Relaxed structures: In0.1875Ga0.8125Sb/In0.25Al0.75Sb on In0.25Al0.75Sb(001)

Each layer is strained to the substrate's lattice, and an alloy is one quasirandom cell.

A superlattice of the two layers (Al17Ga20In11Sb48), relaxed in r2SCAN:
96
Lattice="8.8459 0 0 0 8.8459 0 0 0 37.1281" pbc="T T T"
Ga 4.457 0.005 0.762
In 8.826 0.004 0.793
Ga 4.452 4.419 0.803
Ga 8.817 4.418 0.808
Sb 2.327 0.004 2.332
Sb 2.231 4.419 2.276
Sb 6.616 4.421 2.34
Sb 6.53 0.002 2.394
Ga 2.271 2.224 3.811
Ga 2.271 6.621 3.804
Ga 6.583 6.621 3.849
Ga 6.583 2.224 3.853
Sb 0.013 2.208 5.223
Sb 0.014 6.638 5.219
Sb 4.417 2.222 5.418
Sb 4.416 6.623 5.414
Ga 4.418 -0.001 6.931
In 0.007 4.424 6.915
Ga 4.418 4.423 6.922
In 0.006 8.845 6.919
Sb 2.299 0 8.53
Sb 6.549 -0.001 8.523
Sb 2.315 4.423 8.509
Sb 6.534 4.423 8.502
Ga 2.264 2.224 10.008
Ga 6.583 2.224 10.008
Ga 2.264 6.622 10.008
Ga 6.582 6.622 10.008
Sb 0.004 2.294 11.427
Sb 0.003 6.552 11.426
Sb 4.42 2.202 11.572
Sb 4.42 6.643 11.571
In 0.009 -0.001 13.033
Ga 0.008 4.423 13.015
Ga 4.417 4.423 13.039
Ga 4.416 -0.001 13.086
Sb 2.22 4.424 14.544
Sb 6.627 4.424 14.511
Sb 6.558 -0.001 14.632
Sb 2.288 8.844 14.664
Ga 2.242 2.247 16.1
Ga 6.606 2.248 16.055
Ga 2.242 6.599 16.106
Ga 6.606 6.598 16.057
Sb 8.825 2.296 17.522
Sb 8.823 6.55 17.529
Sb 4.447 2.238 17.625
Sb 4.45 6.608 17.632
Al 4.465 0.004 19.123
In 8.803 0.003 19.124
Al 8.804 4.419 19.127
Al 4.457 4.419 19.171
Sb 2.296 0.002 20.64
Sb 2.196 4.421 20.58
Sb 6.641 4.412 20.74
Sb 6.549 0.011 20.799
In 2.218 2.228 22.31
Al 6.622 2.224 22.317
In 2.219 6.619 22.304
Al 6.623 6.623 22.274
Sb 4.503 2.22 23.937
Sb 8.762 2.21 23.92
Sb 4.523 6.625 23.901
Sb 8.743 6.636 23.886
Al 4.459 4.438 25.419
Al 8.801 4.438 25.416
Al 4.461 8.83 25.419
Al 8.804 8.831 25.417
Sb 2.216 4.508 26.865
Sb 2.209 8.762 26.878
Sb 6.621 4.425 26.979
Sb 6.634 8.845 26.991
In 2.227 2.218 28.495
Al 6.619 2.219 28.493
Al 2.225 6.627 28.489
Al 6.622 6.628 28.494
Sb 4.435 6.646 30.042
Sb 8.835 6.558 29.978
Sb 4.521 2.198 30.124
Sb 8.748 2.29 30.06
Al 4.463 4.442 31.575
Al 8.792 4.446 31.608
Al 4.473 8.825 31.628
In 8.793 8.825 31.632
Sb 2.22 4.426 33.003
Sb 2.296 8.844 33.136
Sb 6.608 4.445 33.192
Sb 6.547 8.829 33.323
In 2.241 2.259 34.764
Al 6.605 2.254 34.764
In 2.243 6.589 34.77
Al 6.605 6.595 34.801
Sb 8.762 2.309 36.326
Sb 8.77 6.537 36.342
Sb 4.508 2.234 36.413
Sb 4.501 6.613 36.43
